Relaxed structures: amorphous Al0.6Zn0.4O1.3 on GaN

The learned potential PET-MAD made the insulator by melting and quenching. DFT then relaxed each cell, the stacks only partly.

A periodic stack with two interfaces, and hydrogen caps where the channel is cut (Al36Ga120H18N120O87Zn24), relaxed in r2SCAN:
405
Lattice="9.5674 5.5237 0 -9.5674 5.5237 0 0 0 47.6722" pbc="T T T"
Ga -4.707 2.754 0.011
Ga 1.578 2.805 0.016
Ga 4.746 2.766 0.044
Ga 6.41 5.506 0.029
Ga 0.069 10.994 0.014
Ga -1.529 2.663 0.066
Ga -6.4 5.495 0.107
Ga 3.219 5.506 0.087
Ga 1.676 8.245 0.057
N 0.003 7.372 0.533
N -1.597 4.584 0.569
N -3.193 7.355 0.567
N -1.543 10.1 0.647
N -3.157 1.826 0.674
N 0.081 1.781 0.701
N 3.161 1.833 0.667
N -4.777 4.585 0.659
N 4.798 4.574 0.68
N 1.576 4.661 0.674
N 3.271 7.342 0.668
N 1.632 10.061 0.713
Ga -0.004 7.365 2.549
Ga -3.186 1.839 2.608
Ga 0.016 1.83 2.618
Ga 3.179 1.844 2.61
Ga -4.78 4.598 2.607
Ga -1.593 4.603 2.561
Ga 1.586 4.614 2.605
Ga 4.788 4.599 2.616
Ga -3.187 7.365 2.566
Ga 3.204 7.364 2.614
Ga -1.583 10.12 2.584
Ga 1.594 10.121 2.631
N 0 0 3.237
N -4.784 2.762 3.237
N -1.595 2.762 3.237
N 1.595 2.762 3.237
N 4.784 2.762 3.237
N -6.378 5.524 3.237
N -3.189 5.524 3.237
N 0 5.524 3.237
N 3.189 5.524 3.237
N 6.378 5.524 3.237
N -1.595 8.286 3.237
N 1.595 8.286 3.237
Ga 0 0 5.194
Ga -4.784 2.762 5.194
Ga -1.595 2.762 5.194
Ga 1.595 2.762 5.194
Ga 4.784 2.762 5.194
Ga -6.378 5.524 5.194
Ga -3.189 5.524 5.194
Ga 0 5.524 5.194
Ga 3.189 5.524 5.194
Ga 6.378 5.524 5.194
Ga -1.595 8.286 5.194
Ga 1.595 8.286 5.194
N -3.189 1.841 5.835
N 0 1.841 5.835
N 3.189 1.841 5.835
N -7.973 4.603 5.835
N -4.784 4.603 5.835
N -1.595 4.603 5.835
N 1.595 4.603 5.835
N 4.784 4.603 5.835
N 7.973 4.603 5.835
N -3.189 7.365 5.835
N 0 7.365 5.835
N 3.189 7.365 5.835
Ga -3.189 1.841 7.792
Ga 0 1.841 7.792
Ga 3.189 1.841 7.792
Ga -7.973 4.603 7.792
Ga -4.784 4.603 7.792
Ga -1.595 4.603 7.792
Ga 1.595 4.603 7.792
Ga 4.784 4.603 7.792
Ga 7.973 4.603 7.792
Ga -3.189 7.365 7.792
Ga 0 7.365 7.792
Ga 3.189 7.365 7.792
N 0 0 8.432
N -4.784 2.762 8.432
N -1.595 2.762 8.432
N 1.595 2.762 8.432
N 4.784 2.762 8.432
N -6.378 5.524 8.432
N -3.189 5.524 8.432
N 0 5.524 8.432
N 3.189 5.524 8.432
N 6.378 5.524 8.432
N -1.595 8.286 8.432
N 1.595 8.286 8.432
Ga 0 0 10.389
Ga -4.784 2.762 10.389
Ga -1.595 2.762 10.389
Ga 1.595 2.762 10.389
Ga 4.784 2.762 10.389
Ga -6.378 5.524 10.389
Ga -3.189 5.524 10.389
Ga 0 5.524 10.389
Ga 3.189 5.524 10.389
Ga 6.378 5.524 10.389
Ga -1.595 8.286 10.389
Ga 1.595 8.286 10.389
N -3.189 1.841 11.029
N 0 1.841 11.029
N 3.189 1.841 11.029
N -7.973 4.603 11.029
N -4.784 4.603 11.029
N -1.595 4.603 11.029
N 1.595 4.603 11.029
N 4.784 4.603 11.029
N 7.973 4.603 11.029
N -3.189 7.365 11.029
N 0 7.365 11.029
N 3.189 7.365 11.029
H -3.189 1.841 12.049
H 0 1.841 12.049
H 3.189 1.841 12.049
H -7.973 4.603 12.049
H -1.595 4.603 12.049
H 4.784 4.603 12.049
H -3.189 7.365 12.049
H 0 7.365 12.049
H 3.189 7.365 12.049
H -3.189 1.841 16.009
H 0 1.841 16.009
H 3.189 1.841 16.009
H -7.973 4.603 16.009
H -1.595 4.603 16.009
H 4.784 4.603 16.009
H -3.189 7.365 16.009
H 0 7.365 16.009
H 3.189 7.365 16.009
N -3.189 1.841 17.029
N 0 1.841 17.029
N 3.189 1.841 17.029
N -7.973 4.603 17.029
N -4.784 4.603 17.029
N -1.595 4.603 17.029
N 1.595 4.603 17.029
N 4.784 4.603 17.029
N 7.973 4.603 17.029
N -3.189 7.365 17.029
N 0 7.365 17.029
N 3.189 7.365 17.029
Ga 0 0 17.669
Ga -4.784 2.762 17.669
Ga -1.595 2.762 17.669
Ga 1.595 2.762 17.669
Ga 4.784 2.762 17.669
Ga -6.378 5.524 17.669
Ga -3.189 5.524 17.669
Ga 0 5.524 17.669
Ga 3.189 5.524 17.669
Ga 6.378 5.524 17.669
Ga -1.595 8.286 17.669
Ga 1.595 8.286 17.669
N 0 0 19.626
N -4.784 2.762 19.626
N -1.595 2.762 19.626
N 1.595 2.762 19.626
N 4.784 2.762 19.626
N -6.378 5.524 19.626
N -3.189 5.524 19.626
N 0 5.524 19.626
N 3.189 5.524 19.626
N 6.378 5.524 19.626
N -1.595 8.286 19.626
N 1.595 8.286 19.626
Ga -3.189 1.841 20.266
Ga 0 1.841 20.266
Ga 3.189 1.841 20.266
Ga -7.973 4.603 20.266
Ga -4.784 4.603 20.266
Ga -1.595 4.603 20.266
Ga 1.595 4.603 20.266
Ga 4.784 4.603 20.266
Ga 7.973 4.603 20.266
Ga -3.189 7.365 20.266
Ga 0 7.365 20.266
Ga 3.189 7.365 20.266
N -3.189 1.841 22.223
N 0 1.841 22.223
N 3.189 1.841 22.223
N -7.973 4.603 22.223
N -4.784 4.603 22.223
N -1.595 4.603 22.223
N 1.595 4.603 22.223
N 4.784 4.603 22.223
N 7.973 4.603 22.223
N -3.189 7.365 22.223
N 0 7.365 22.223
N 3.189 7.365 22.223
Ga 0 0 22.863
Ga -4.784 2.762 22.863
Ga -1.595 2.762 22.863
Ga 1.595 2.762 22.863
Ga 4.784 2.762 22.863
Ga -6.378 5.524 22.863
Ga -3.189 5.524 22.863
Ga 0 5.524 22.863
Ga 3.189 5.524 22.863
Ga 6.378 5.524 22.863
Ga -1.595 8.286 22.863
Ga 1.595 8.286 22.863
N 0 0 24.82
N -4.784 2.762 24.82
N -1.595 2.762 24.82
N 1.595 2.762 24.82
N 4.784 2.762 24.82
N -6.378 5.524 24.82
N -3.189 5.524 24.82
N 0 5.524 24.82
N 3.189 5.524 24.82
N 6.378 5.524 24.82
N -1.595 8.286 24.82
N 1.595 8.286 24.82
Ga 3.181 1.841 25.415
Ga 1.598 4.619 25.446
Ga 4.783 4.606 25.447
Ga -3.2 1.849 25.526
Ga -0.015 1.839 25.464
Ga -7.977 4.605 25.471
Ga -4.782 4.606 25.489
Ga -1.594 4.612 25.485
Ga 7.964 4.606 25.468
Ga -3.187 7.362 25.467
Ga -0.002 7.366 25.477
Ga 3.201 7.367 25.481
N 3.129 1.87 27.333
N -0.052 1.849 27.408
N -7.988 4.617 27.422
N -4.804 4.648 27.438
N -1.598 4.645 27.426
N 4.777 4.593 27.371
N 7.931 4.628 27.396
N 1.605 4.662 27.364
N -3.207 7.379 27.411
N -0.017 7.391 27.437
N 3.216 7.373 27.423
N -3.239 1.872 27.549
Ga 4.729 2.745 27.936
Ga 1.547 2.818 27.919
Ga 9.533 5.526 28.048
Ga -6.405 5.602 28.015
Ga 1.595 8.28 28.028
Ga -1.613 2.805 28.107
Ga 3.22 5.523 28.057
Ga 6.326 5.51 28.09
Ga -3.195 5.556 28.108
Ga 0.013 5.556 28.077
Ga -1.614 8.312 28.058
Ga -4.845 2.833 28.198
O 1.433 2.903 29.749
O 4.414 2.633 29.785
O 1.916 8.219 29.838
O -1.509 3.125 29.927
O 6.188 5.11 29.925
O 0.327 5.43 29.896
O 3.484 5.434 29.889
O -3.203 5.662 29.949
O -6.626 5.754 29.882
O -1.77 8.387 29.891
O -0.313 10.82 29.852
O -4.997 3.321 30.049
Al -6.612 4.004 30.479
Al 0.039 3.783 30.551
Zn -3.296 7.394 30.64
Al 2.67 2.059 30.747
Al 4.622 4.229 30.656
Al 7.705 4.458 30.658
Zn 1.9 6.38 30.688
Zn -3.191 3.909 30.826
Al -9.039 5.449 31.448
O 1.361 1.429 31.802
O 3.266 3.505 31.772
O 5.959 3.475 31.838
O 1.914 9.862 31.856
O 8.529 4.931 32.121
O -0.068 3.907 32.256
O 2.323 6.129 32.631
O -2.995 3.903 32.751
Al 2.814 4.495 33.149
Al -1.365 4.073 33.4
Al -7.229 4.793 33.54
Zn 0.753 1.933 33.612
Al 5.697 3.483 33.586
O -5.937 5.904 33.627
O 0.302 8.046 33.643
Al 1.989 7.434 33.784
Zn -0.648 9.818 33.937
Zn -4.435 3.534 33.991
O 4.39 4.631 34.039
O 3.126 8.745 33.959
O -8.736 5.526 34.058
O 1.941 3.532 34.395
O -0.871 2.723 34.523
O 7.028 4.239 34.518
O -0.952 5.462 34.494
O -3.934 7.54 34.545
Al -0.198 6.972 34.941
Al -5.017 6.247 35.017
Zn 6.04 5.809 35.067
O 1.549 6.601 35.326
O 5.519 7.632 35.312
Zn 0.316 4.181 35.418
O -4.228 4.776 35.55
Zn 3.244 3.663 35.79
Zn -2.789 8.287 36.047
Zn -1.98 2.222 36.084
O -0.828 7.996 36.228
O -6.011 6.646 36.545
O 1.384 9.923 36.626
O 4.815 3.572 36.81
O 7.081 6.068 36.817
Zn 4.446 8.292 36.768
O -1.301 3.914 36.938
Zn -2.993 4.95 36.952
O 1.438 4.431 37.094
Zn 2.121 6.321 37.177
Al -6.986 5.327 37.422
Al 0.257 8.872 37.356
O -3.24 7 37.495
Zn 5.559 5.274 37.609
O 3.985 6.547 37.81
Al -4.959 7.521 37.79
O -5.881 4.025 38.019
Al -0.023 4.269 38.07
O 1.075 7.592 38.328
O -0.726 9.736 38.596
O -7.894 6.281 38.673
O -3.257 4.494 38.881
O 3.429 3.062 38.995
O -5.205 6.308 39.133
O 0.232 2.957 39.211
O 6.007 4.206 39.22
Zn -2.354 6.108 39.151
Zn -0.125 0.338 39.306
O -0.332 5.463 39.267
Al 1.855 2.352 39.37
Al -4.925 4.465 39.469
Zn 4 6.823 39.713
Al -1.974 9.185 39.705
Al 0.263 7.031 39.777
O -1.465 7.529 40.028
Al 4.552 3.89 40.129
O -4.884 2.879 40.459
Al -0.761 3.015 40.729
Al -5.752 6.841 40.723
O -0.832 1.266 40.809
O 3.864 5.294 40.848
O 2.216 2.112 41.153
O -5.695 5.155 41.168
O -4.592 8.054 41.192
O -2.304 3.607 41.342
O 1.025 7.596 41.303
O -1.728 9.64 41.35
Al -3.771 2.755 41.823
O 0.244 4.07 41.776
Zn 7.641 5.84 42.12
Zn -0.81 8.275 42.219
Al 1.53 3.123 42.541
Zn -1.48 4.915 42.529
O 5.95 6.683 42.458
Zn 4.472 5.359 42.734
Al -5.713 4.845 42.846
Zn -3.731 7.759 42.871
Al 1.802 7.882 42.863
O -4.371 3.78 43.24
O -1.946 6.751 43.199
O 2.817 3.956 43.429
O -5.23 6.397 43.547
O 3.187 7.006 43.495
O 2.338 9.638 43.46
O 5.652 3.915 43.741
O 0.476 2.448 43.815
O 8.278 5.071 43.814
O 0.359 7.836 43.867
O -1.833 4.02 44.238
Zn -0.481 0.975 44.702
Al -0.926 6.984 44.699
Al -3.486 3.866 44.782
Al 7.022 4.313 44.755
Al -0.223 3.629 45.029
Al 3.092 3.891 45.13
Al 3.536 7.234 45.178
Al 1.849 9.902 45.171
Al -5.126 6.476 45.255
O -0.272 5.551 45.667
O -1.792 8.26 45.665
O -4.58 2.699 45.76
O -3.709 5.448 45.772
O 4.261 2.624 45.87
O 1.541 3.423 45.932
O -6.44 5.468 45.884
O 3.385 5.562 45.872
O 2.23 8.31 45.919
O 0.469 10.698 45.902
O -1.097 2.424 46.006
O 6.502 5.404 45.956
Ga -3.212 5.499 47.637
Ga -0.004 5.528 47.56
Ga -1.61 8.317 47.556

A periodic stack with two interfaces, and hydrogen caps where the channel is cut (Al36Ga120H18N120O87Zn24), relaxed in r2SCAN:
405
Lattice="9.5674 5.5237 0 -9.5674 5.5237 0 0 0 48.1132" pbc="T T T"
Ga 0.022 0.063 0.03
Ga -1.546 2.816 0.022
Ga 4.777 2.781 0.02
Ga -3.215 5.494 0.022
Ga -0.012 5.593 0.046
Ga 1.564 8.321 0.021
Ga 1.647 2.803 0.114
Ga -1.622 8.323 0.084
N -3.135 1.854 0.59
N 4.788 4.629 0.648
N 1.608 4.674 0.605
N 7.978 4.656 0.613
N -6.349 7.353 0.649
N -3.21 7.358 0.628
N 3.172 7.37 0.582
N 0.03 1.9 0.683
N -7.969 4.634 0.654
N -4.772 4.56 0.673
N -1.576 4.638 0.673
N -0.027 7.408 0.692
Ga -3.182 1.841 2.563
Ga 0 1.849 2.618
Ga -7.97 4.609 2.592
Ga -4.784 4.593 2.597
Ga -1.593 4.607 2.608
Ga 1.601 4.623 2.585
Ga 4.784 4.612 2.583
Ga 7.969 4.619 2.581
Ga -6.368 7.357 2.602
Ga -3.196 7.361 2.596
Ga -0.002 7.372 2.622
Ga 3.188 7.364 2.561
N 0 0 3.237
N -4.784 2.762 3.237
N -1.595 2.762 3.237
N 1.595 2.762 3.237
N 4.784 2.762 3.237
N -6.378 5.524 3.237
N -3.189 5.524 3.237
N 0 5.524 3.237
N 3.189 5.524 3.237
N 6.378 5.524 3.237
N -1.595 8.286 3.237
N 1.595 8.286 3.237
Ga 0 0 5.194
Ga -4.784 2.762 5.194
Ga -1.595 2.762 5.194
Ga 1.595 2.762 5.194
Ga 4.784 2.762 5.194
Ga -6.378 5.524 5.194
Ga -3.189 5.524 5.194
Ga 0 5.524 5.194
Ga 3.189 5.524 5.194
Ga 6.378 5.524 5.194
Ga -1.595 8.286 5.194
Ga 1.595 8.286 5.194
N -3.189 1.841 5.835
N 0 1.841 5.835
N 3.189 1.841 5.835
N -7.973 4.603 5.835
N -4.784 4.603 5.835
N -1.595 4.603 5.835
N 1.595 4.603 5.835
N 4.784 4.603 5.835
N 7.973 4.603 5.835
N -3.189 7.365 5.835
N 0 7.365 5.835
N 3.189 7.365 5.835
Ga -3.189 1.841 7.792
Ga 0 1.841 7.792
Ga 3.189 1.841 7.792
Ga -7.973 4.603 7.792
Ga -4.784 4.603 7.792
Ga -1.595 4.603 7.792
Ga 1.595 4.603 7.792
Ga 4.784 4.603 7.792
Ga 7.973 4.603 7.792
Ga -3.189 7.365 7.792
Ga 0 7.365 7.792
Ga 3.189 7.365 7.792
N 0 0 8.432
N -4.784 2.762 8.432
N -1.595 2.762 8.432
N 1.595 2.762 8.432
N 4.784 2.762 8.432
N -6.378 5.524 8.432
N -3.189 5.524 8.432
N 0 5.524 8.432
N 3.189 5.524 8.432
N 6.378 5.524 8.432
N -1.595 8.286 8.432
N 1.595 8.286 8.432
Ga 0 0 10.389
Ga -4.784 2.762 10.389
Ga -1.595 2.762 10.389
Ga 1.595 2.762 10.389
Ga 4.784 2.762 10.389
Ga -6.378 5.524 10.389
Ga -3.189 5.524 10.389
Ga 0 5.524 10.389
Ga 3.189 5.524 10.389
Ga 6.378 5.524 10.389
Ga -1.595 8.286 10.389
Ga 1.595 8.286 10.389
N -3.189 1.841 11.029
N 0 1.841 11.029
N 3.189 1.841 11.029
N -7.973 4.603 11.029
N -4.784 4.603 11.029
N -1.595 4.603 11.029
N 1.595 4.603 11.029
N 4.784 4.603 11.029
N 7.973 4.603 11.029
N -3.189 7.365 11.029
N 0 7.365 11.029
N 3.189 7.365 11.029
H -3.189 1.841 12.049
H 0 1.841 12.049
H 3.189 1.841 12.049
H -7.973 4.603 12.049
H -1.595 4.603 12.049
H 4.784 4.603 12.049
H -3.189 7.365 12.049
H 0 7.365 12.049
H 3.189 7.365 12.049
H -3.189 1.841 16.009
H 0 1.841 16.009
H 3.189 1.841 16.009
H -7.973 4.603 16.009
H -1.595 4.603 16.009
H 4.784 4.603 16.009
H -3.189 7.365 16.009
H 0 7.365 16.009
H 3.189 7.365 16.009
N -3.189 1.841 17.029
N 0 1.841 17.029
N 3.189 1.841 17.029
N -7.973 4.603 17.029
N -4.784 4.603 17.029
N -1.595 4.603 17.029
N 1.595 4.603 17.029
N 4.784 4.603 17.029
N 7.973 4.603 17.029
N -3.189 7.365 17.029
N 0 7.365 17.029
N 3.189 7.365 17.029
Ga 0 0 17.669
Ga -4.784 2.762 17.669
Ga -1.595 2.762 17.669
Ga 1.595 2.762 17.669
Ga 4.784 2.762 17.669
Ga -6.378 5.524 17.669
Ga -3.189 5.524 17.669
Ga 0 5.524 17.669
Ga 3.189 5.524 17.669
Ga 6.378 5.524 17.669
Ga -1.595 8.286 17.669
Ga 1.595 8.286 17.669
N 0 0 19.626
N -4.784 2.762 19.626
N -1.595 2.762 19.626
N 1.595 2.762 19.626
N 4.784 2.762 19.626
N -6.378 5.524 19.626
N -3.189 5.524 19.626
N 0 5.524 19.626
N 3.189 5.524 19.626
N 6.378 5.524 19.626
N -1.595 8.286 19.626
N 1.595 8.286 19.626
Ga -3.189 1.841 20.266
Ga 0 1.841 20.266
Ga 3.189 1.841 20.266
Ga -7.973 4.603 20.266
Ga -4.784 4.603 20.266
Ga -1.595 4.603 20.266
Ga 1.595 4.603 20.266
Ga 4.784 4.603 20.266
Ga 7.973 4.603 20.266
Ga -3.189 7.365 20.266
Ga 0 7.365 20.266
Ga 3.189 7.365 20.266
N -3.189 1.841 22.223
N 0 1.841 22.223
N 3.189 1.841 22.223
N -7.973 4.603 22.223
N -4.784 4.603 22.223
N -1.595 4.603 22.223
N 1.595 4.603 22.223
N 4.784 4.603 22.223
N 7.973 4.603 22.223
N -3.189 7.365 22.223
N 0 7.365 22.223
N 3.189 7.365 22.223
Ga 0 0 22.863
Ga -4.784 2.762 22.863
Ga -1.595 2.762 22.863
Ga 1.595 2.762 22.863
Ga 4.784 2.762 22.863
Ga -6.378 5.524 22.863
Ga -3.189 5.524 22.863
Ga 0 5.524 22.863
Ga 3.189 5.524 22.863
Ga 6.378 5.524 22.863
Ga -1.595 8.286 22.863
Ga 1.595 8.286 22.863
N 0 0 24.82
N -4.784 2.762 24.82
N -1.595 2.762 24.82
N 1.595 2.762 24.82
N 4.784 2.762 24.82
N -6.378 5.524 24.82
N -3.189 5.524 24.82
N 0 5.524 24.82
N 3.189 5.524 24.82
N 6.378 5.524 24.82
N -1.595 8.286 24.82
N 1.595 8.286 24.82
Ga -7.966 4.6 25.435
Ga 3.188 7.36 25.449
Ga -1.593 10.117 25.434
Ga -3.19 1.845 25.453
Ga 0.002 1.848 25.466
Ga -4.77 4.607 25.509
Ga -1.607 4.614 25.506
Ga 1.595 4.606 25.468
Ga 4.779 4.601 25.464
Ga -0.012 7.35 25.482
Ga -6.379 7.36 25.478
Ga -3.199 7.363 25.497
N 0.002 1.84 27.433
N 1.605 4.585 27.405
N 4.779 4.608 27.399
N -6.39 7.317 27.423
N 3.159 7.343 27.381
N 6.369 7.362 27.385
N -1.573 10.086 27.359
N 1.599 10.088 27.356
N -4.747 4.593 27.494
N -1.64 4.612 27.474
N -0.05 7.285 27.451
N -3.223 7.368 27.456
Ga 0.018 11.023 27.943
Ga -1.628 2.751 28.044
Ga 3.191 5.521 28.045
Ga 6.391 5.506 27.961
Ga 1.554 8.235 27.978
Ga 4.751 8.244 28.043
Ga 1.62 2.745 28.054
Ga 4.75 2.769 28.116
Ga -0.002 5.43 28.129
Ga -6.386 5.477 28.054
Ga -1.622 8.264 28.05
Ga -3.197 5.574 28.239
O 6.786 5.547 29.742
O 4.715 7.867 29.831
O 1.442 8.228 29.813
O 0.106 10.693 29.796
O -1.546 2.749 29.897
O 4.444 2.932 29.87
O 1.603 2.972 29.921
O -6.532 5.117 29.862
O 3.148 5.474 29.939
O -1.747 8.448 29.941
O 0.045 5.102 29.974
O -3.303 5.958 30.116
Al -1.461 10.158 30.445
Al 1.572 9.88 30.48
Al -0.036 3.379 30.65
Al 3.114 3.75 30.589
Zn -3.08 1.789 30.658
Zn 0.65 6.72 30.924
Al 3.75 6.864 30.948
Zn -4.916 5.181 31.01
Al -2.49 7.265 31.144
O 5.205 6.299 31.898
O -1.023 6.702 31.987
O 2.354 7.162 32.04
O 7.948 5.055 32.111
O -0.001 2.522 32.154
Zn 6.007 4.584 32.186
O 1.271 9.845 32.175
O -4.808 3.496 32.325
O 3.269 3.932 32.327
O -3.494 8.224 32.264
O -5.673 6.056 32.617
Zn -0.091 0.528 32.692
Zn -5.218 7.808 33.153
Al 1.746 8.457 33.15
Al -5.404 4.602 33.532
O 0.792 5.033 33.533
Zn 4.833 7.374 33.513
Al 2.57 4.905 33.713
Al -0.464 6.306 33.65
Zn 0.836 2.959 33.861
O 0.436 7.794 34.097
O 0.569 1.101 34.36
O 3.601 6.083 34.423
O 2.892 9.12 34.35
O 2.593 3.524 34.839
O -1.757 6.172 34.77
O -4.406 4.962 34.889
O 5.474 7.536 35.291
O -4.648 7.554 35.313
Zn -0.419 8.821 35.472
Al -2.904 7.083 35.663
Zn -3.324 3.622 35.756
Al -8.493 6.064 35.893
O -2.191 8.666 35.988
Al 3.825 3.279 36.068
Al 4.384 6.399 36.091
Al 2.608 8.936 36.135
Al -5.191 5.87 36.221
O 1.045 9.82 36.198
O 4.972 4.67 36.299
O -6.842 6.589 36.342
O 7.618 5.964 36.457
O 2.779 7.259 36.697
Al 6.707 4.557 36.886
O -3.545 6.06 37.033
O 0.407 1.611 37.149
O -5.772 4.347 37.075
O -2.044 3.459 37.19
Al -1.373 1.759 37.397
O 3.223 3.146 37.746
Al 1.994 1.883 38.021
Al -2.668 4.915 38.101
O 4.798 6.707 38.076
Al 3.115 7.038 38.457
O 6.92 4.184 38.565
Al -5.845 4.475 38.914
O -1.622 5.857 39.048
O -6.754 6.054 38.993
O -1.689 1.301 39.131
O -4.002 4.214 39.069
O 2.651 8.588 39.156
Zn 3.74 4.077 39.343
O 2.668 5.675 39.473
O 1.097 2.365 39.553
Al 7.827 5.024 39.744
Zn 5.796 6.774 39.685
Zn -8.333 5.988 40.213
O -0.062 10.109 40.305
Zn -0.569 2.342 40.395
Zn 1.203 8.426 40.476
Zn 1.347 5.3 40.749
Al -1.495 6.427 40.655
Zn -5.754 6.849 40.717
Al -3.925 4.115 40.844
O -5.492 4.953 40.883
O 0.206 6.81 40.868
O 4.033 3.151 40.975
O 6.589 5.433 40.98
O 5.303 7.951 41.241
O -2.439 4.938 41.414
O -2.155 7.614 41.822
O 1.942 1.142 42.011
O 0.782 3.956 41.967
O 2.516 8.102 41.979
O -1.486 2.05 42.072
Al 6.937 6.249 42.495
Zn -1.092 3.853 42.628
Zn 4.839 3.024 42.741
Al 4.24 7.837 42.726
Al 1.758 2.761 42.817
Zn -6.15 5.225 42.857
Zn 0.367 0.311 43.031
Al -1.617 8.775 43.012
O 8.214 5.017 43.076
Zn -3.096 6.002 43.058
O -4.833 6.646 43.054
O -4.816 3.871 43.487
Al 1.714 8.216 43.523
O 5.444 6.554 43.571
O 3.081 3.439 43.814
O 1.719 10.005 43.756
O -0.121 7.988 43.918
O -3.155 8.855 43.935
O 0.575 2.09 44.008
O -1.686 5.031 43.997
O 3.09 7.318 44.237
Al 4.469 6.595 45.172
Zn -4.759 4.252 45.354
Al 3.223 3.628 45.527
Al 6.312 3.667 45.615
Zn -7.95 4.739 45.644
Al -0.305 7.601 45.64
Al 0.335 2.105 45.689
Al -1.585 4.731 45.665
O 3.413 5.334 46.125
O 4.758 2.948 46.248
O 6.192 5.331 46.185
O 0.249 0.465 46.343
O -1.03 3.119 46.296
O -6.221 5.186 46.312
O -0.378 5.922 46.307
O 4.865 7.953 46.259
O -1.799 8.353 46.305
O 1.807 2.902 46.358
O -3.161 5.06 46.35
O 1.07 8.438 46.352
Ga 3.228 5.545 48.017
Ga 6.37 5.553 48.01
Ga -6.332 5.496 48.098
Ga 4.803 8.266 48.055
